Relaxed structures from a DFT study of one He atom on free-standing monolayer h-BN with a four-atom hole (one N and its three neighbours) whose 6 rim atoms each carry one H

They can include metastable forms, forms that only their symmetry keeps from distorting, and reference structures, such as a clean host or a free molecule. Many lattices were held, and may come from another functional. Learned potentials proposed many of the starting structures, and made any amorphous part.

A sheet (33 B, 6 H, 1 He and 35 N atoms), relaxed in r2SCAN+rVV10:
75
Lattice="14.9898 0 0 -7.4949 12.9816 0 0 0 14" pbc="T T F"
H 1.267 1.395 4.112
H 13.705 1.284 4.528
N 1.256 2.326 4.499
N -1.259 2.263 4.774
B -0.004 2.958 4.765
B 2.512 2.921 4.883
N 3.743 2.166 5.054
N 2.509 4.346 5.125
N 0.004 4.358 5.101
B 3.758 0.724 5.221
B 4.998 2.884 5.197
B 12.498 2.888 5.176
B 1.257 5.065 5.179
N -2.485 12.979 5.248
B 6.257 0.719 5.27
N 6.251 2.163 5.272
N -2.492 4.328 5.305
N 5.004 4.327 5.282
B -1.245 5.056 5.265
B 3.756 5.052 5.284
N 1.255 6.496 5.333
H 7.946 11.274 5.266
N 0.01 12.979 5.338
B 8.754 0.716 5.415
N 11.275 2.145 5.426
N 8.757 2.159 5.41
B 7.504 2.881 5.365
B 10.015 2.872 5.425
N 7.502 4.323 5.423
N 10.004 4.318 5.439
B 6.252 5.045 5.423
B 11.252 5.043 5.433
N -1.244 6.491 5.383
N 3.753 6.488 5.425
B 0.005 7.212 5.381
B 2.503 7.209 5.425
N 0.004 8.652 5.425
B -1.243 9.372 5.424
N -6.183 10.783 5.443
N -3.719 10.802 5.421
N -1.238 10.814 5.382
B -4.963 11.519 5.42
B -2.483 11.536 5.352
B 0.008 11.536 5.387
N -4.935 12.944 5.397
B 8.752 5.043 5.482
N -3.74 6.483 5.508
B -2.492 7.206 5.46
N -2.489 8.646 5.464
N 2.497 8.646 5.518
B -3.737 9.364 5.492
B 1.251 9.371 5.47
N 1.251 10.813 5.467
N 2.5 12.975 5.545
H 1.704 0.463 5.574
N 6.25 6.484 5.564
N 8.747 6.486 5.573
B 4.997 7.203 5.565
B 7.496 7.211 5.649
B 10.001 7.204 5.575
N -4.988 8.644 5.595
B 8.747 9.365 5.621
B 2.493 11.532 5.585
B 11.242 0.714 5.676
N 4.986 8.636 5.723
B 3.737 9.36 5.672
N 3.723 10.799 5.749
N 7.491 8.657 5.79
B 6.221 9.346 5.963
B 4.932 11.506 6.084
N 4.905 12.941 6.077
H 13.235 0.471 6.324
N 6.11 10.731 6.346
H 6.922 11.187 6.731
He 1.074 3.548 9.888

A sheet (33 B, 6 H, 1 He and 35 N atoms), relaxed in r2SCAN+rVV10:
75
Lattice="14.9898 0 0 -7.4949 12.9816 0 0 0 14" pbc="T T F"
H 1.267 1.398 5.197
H 13.705 1.285 5.616
N 1.257 2.327 5.586
N -1.258 2.263 5.864
B -0.003 2.958 5.854
B 2.513 2.922 5.97
N 3.744 2.166 6.139
N 2.51 4.345 6.215
N 0.005 4.358 6.192
B 3.759 0.723 6.303
B 4.999 2.884 6.285
B 12.499 2.888 6.265
B 1.258 5.065 6.268
N -2.484 12.979 6.333
B 6.258 0.718 6.357
N 6.252 2.163 6.36
N -2.491 4.328 6.396
N 5.005 4.327 6.373
B -1.244 5.056 6.356
B 3.757 5.052 6.375
N 1.256 6.495 6.425
H 7.947 11.274 6.36
B -2.482 11.535 6.439
N 0.011 12.978 6.428
B 8.754 0.715 6.505
N 11.276 2.144 6.515
N 8.758 2.158 6.5
B 7.505 2.881 6.455
B 10.016 2.872 6.515
N 7.503 4.323 6.515
N 10.005 4.318 6.53
B 6.253 5.044 6.516
B 11.253 5.043 6.525
N -1.243 6.491 6.473
N 3.754 6.487 6.519
B 0.006 7.212 6.472
B 2.504 7.209 6.519
N 0.005 8.651 6.517
B -1.242 9.372 6.515
N -6.182 10.783 6.538
N -3.718 10.801 6.509
N -1.237 10.814 6.471
B -4.962 11.519 6.507
B 0.009 11.536 6.478
N -4.934 12.943 6.476
B 8.753 5.043 6.574
N -3.739 6.483 6.601
B -2.491 7.206 6.552
N -2.488 8.646 6.556
N 2.498 8.646 6.613
B -3.736 9.364 6.583
B 1.252 9.371 6.563
N 1.252 10.813 6.56
N 2.501 12.975 6.636
H 1.705 0.462 6.653
N 6.251 6.484 6.66
N 8.748 6.486 6.668
B 4.998 7.202 6.66
B 7.497 7.211 6.745
B 10.002 7.203 6.669
N -4.987 8.644 6.689
B 8.748 9.365 6.717
B 2.494 11.531 6.678
B 11.243 0.714 6.764
N 4.987 8.635 6.82
B 3.738 9.36 6.768
N 3.723 10.799 6.843
N 7.492 8.657 6.887
B 6.222 9.345 7.059
B 4.933 11.506 7.175
N 4.907 12.941 7.164
H 13.237 0.471 7.406
N 6.111 10.731 7.44
H 6.923 11.189 7.823
He 0.361 0.858 8.804

A sheet (33 B, 6 H, 1 He and 35 N atoms), relaxed in r2SCAN+rVV10:
75
Lattice="14.9898 0 0 -7.4949 12.9816 0 0 0 14" pbc="T T F"
He 6.884 12.247 5.144
H 1.267 1.393 6.233
H 13.705 1.284 6.646
N 1.257 2.325 6.617
N -1.259 2.263 6.891
B -0.003 2.957 6.881
B 2.513 2.921 7
N 3.744 2.165 7.172
N 2.51 4.345 7.24
N 0.005 4.358 7.217
B 3.759 0.723 7.34
B 4.998 2.883 7.315
B 12.499 2.888 7.292
B 1.258 5.065 7.292
B 6.258 0.718 7.386
N 6.252 2.162 7.39
N -2.491 4.328 7.423
N 5.005 4.327 7.401
B -1.244 5.056 7.381
B 3.757 5.052 7.401
N 1.257 6.495 7.448
H 7.947 11.274 7.398
N -2.485 12.979 7.368
B 8.755 0.715 7.528
N 11.276 2.144 7.539
N 8.758 2.158 7.524
B 7.504 2.88 7.483
B 10.015 2.872 7.54
N 7.503 4.322 7.544
B 6.253 5.044 7.544
N -1.243 6.491 7.499
N 3.754 6.487 7.543
B 0.006 7.212 7.496
B 2.504 7.209 7.541
N 0.006 8.651 7.54
B -1.242 9.372 7.54
N -3.718 10.801 7.543
N -1.236 10.814 7.498
B -4.962 11.519 7.545
B -2.482 11.535 7.471
B 0.009 11.535 7.502
N -4.935 12.943 7.518
N 0.011 12.978 7.452
N 10.005 4.318 7.557
B 8.753 5.042 7.603
B 11.253 5.042 7.552
N -3.739 6.483 7.629
B -2.491 7.206 7.579
N -2.488 8.646 7.584
N 2.498 8.646 7.633
B -3.736 9.363 7.614
B 1.253 9.371 7.584
N -6.182 10.783 7.574
N 1.252 10.812 7.581
H 1.705 0.462 7.696
N 6.251 6.483 7.687
N 8.748 6.486 7.697
B 4.998 7.202 7.685
B 10.002 7.203 7.698
N -4.987 8.644 7.72
B 8.748 9.364 7.749
B 2.495 11.531 7.698
N 2.502 12.974 7.656
B 11.243 0.713 7.788
B 7.497 7.211 7.773
N 4.987 8.635 7.842
B 3.738 9.359 7.788
N 7.492 8.656 7.917
N 3.724 10.799 7.862
B 6.222 9.345 8.085
B 4.933 11.506 8.2
N 4.906 12.94 8.191
H 13.235 0.471 8.439
N 6.109 10.73 8.468
H 6.919 11.187 8.856
